Relaxed crystal structures

Tm6MgS8 (Fm-3m), relaxed in r2SCAN:
{"group": "Fm-3m", "cell": {"a": 10.778}, "sites": [["Tm", "24d", 0, 0.25, 0.25], ["Mg", "4a", 0, 0, 0], ["S", "8c", 0.25, 0.25, 0.25], ["S", "24e", 0.2432, 0, 0]]}

Ni8H7 (Fm-3m), relaxed in r2SCAN:
{"group": "Fm-3m", "cell": {"a": 7.31}, "sites": [["H", "24d", 0, 0.25, 0.25], ["H", "4a", 0, 0, 0], ["Ni", "8c", 0.25, 0.25, 0.25], ["Ni", "24e", 0.252, 0, 0]]}

Rh8H7 (Fm-3m), relaxed in PBEsol:
{"group": "Fm-3m", "cell": {"a": 7.931}, "sites": [["H", "24d", 0, 0.25, 0.25], ["H", "4a", 0, 0, 0], ["Rh", "8c", 0.25, 0.25, 0.25], ["Rh", "24e", 0.2522, 0, 0]]}

Ni7H8 (Fm-3m), relaxed in r2SCAN:
{"group": "Fm-3m", "cell": {"a": 7.264}, "sites": [["Ni", "24d", 0, 0.25, 0.25], ["Ni", "4a", 0, 0, 0], ["H", "8c", 0.25, 0.25, 0.25], ["H", "24e", 0.2459, 0, 0]]}

MgZr6N8 (Fm-3m), relaxed in PBEsol:
{"group": "Fm-3m", "cell": {"a": 8.978}, "sites": [["Zr", "24d", 0, 0.25, 0.25], ["Mg", "4a", 0, 0, 0], ["N", "8c", 0.25, 0.25, 0.25], ["N", "24e", 0.243, 0, 0]]}

Hf6NbN8 (Fm-3m), relaxed in PBEsol:
{"group": "Fm-3m", "cell": {"a": 8.915}, "sites": [["Hf", "24d", 0, 0.25, 0.25], ["Nb", "4a", 0, 0, 0], ["N", "8c", 0.25, 0.25, 0.25], ["N", "24e", 0.2423, 0, 0]]}

Zr7N8 (Fm-3m), relaxed in PBEsol:
{"group": "Fm-3m", "cell": {"a": 9.054}, "sites": [["Zr", "24d", 0, 0.25, 0.25], ["Zr", "4a", 0, 0, 0], ["N", "8c", 0.25, 0.25, 0.25], ["N", "24e", 0.2418, 0, 0]]}

Hf6TiN8 (Fm-3m), relaxed in PBEsol:
{"group": "Fm-3m", "cell": {"a": 8.879}, "sites": [["Hf", "24d", 0, 0.25, 0.25], ["Ti", "4a", 0, 0, 0], ["N", "8c", 0.25, 0.25, 0.25], ["N", "24e", 0.2375, 0, 0]]}

Hf6TiN8 (Fm-3m), relaxed in r2SCAN:
{"group": "Fm-3m", "cell": {"a": 8.925}, "sites": [["Hf", "24d", 0, 0.25, 0.25], ["Ti", "4a", 0, 0, 0], ["N", "8c", 0.25, 0.25, 0.25], ["N", "24e", 0.237, 0, 0]]}

Hf6TiN8 (P-1), relaxed in r2SCAN:
{"group": "P-1", "cell": {"a": 5.449, "b": 5.501, "c": 6.356, "alpha": 89.97, "beta": 72.91, "gamma": 79.96}, "sites": [["Ti", "1a", 0, 0, 0], ["Hf", "2i", 0.0033, 0.5019, 0.7459], ["Hf", "2i", 0.4739, 0.7575, 0.1334], ["Hf", "2i", 0.4861, 0.7653, 0.6261], ["N", "2i", 0.2476, 0.6241, 0.9356], ["N", "2i", 0.2576, 0.608, 0.4371], ["N", "2i", 0.2605, 0.135, 0.6967], ["N", "2i", 0.2616, 0.1313, 0.1732]]}

Hf6TiN8 (P63mc), relaxed in r2SCAN:
{"group": "P6_3mc", "cell": {"a": 6.269, "c": 10.637}, "sites": [["Ti", "2b", "1/3", "2/3", 0.625], ["Hf", "6c", 0.169, 0.831, 0.0696], ["Hf", "6c", 0.1703, 0.8297, 0.3412], ["N", "2a", 0, 0, -0.0459], ["N", "6c", 0.5101, 0.4899, -0.034], ["N", "2b", "1/3", "2/3", 0.2067], ["N", "6c", 0.8379, 0.1621, 0.2006]]}
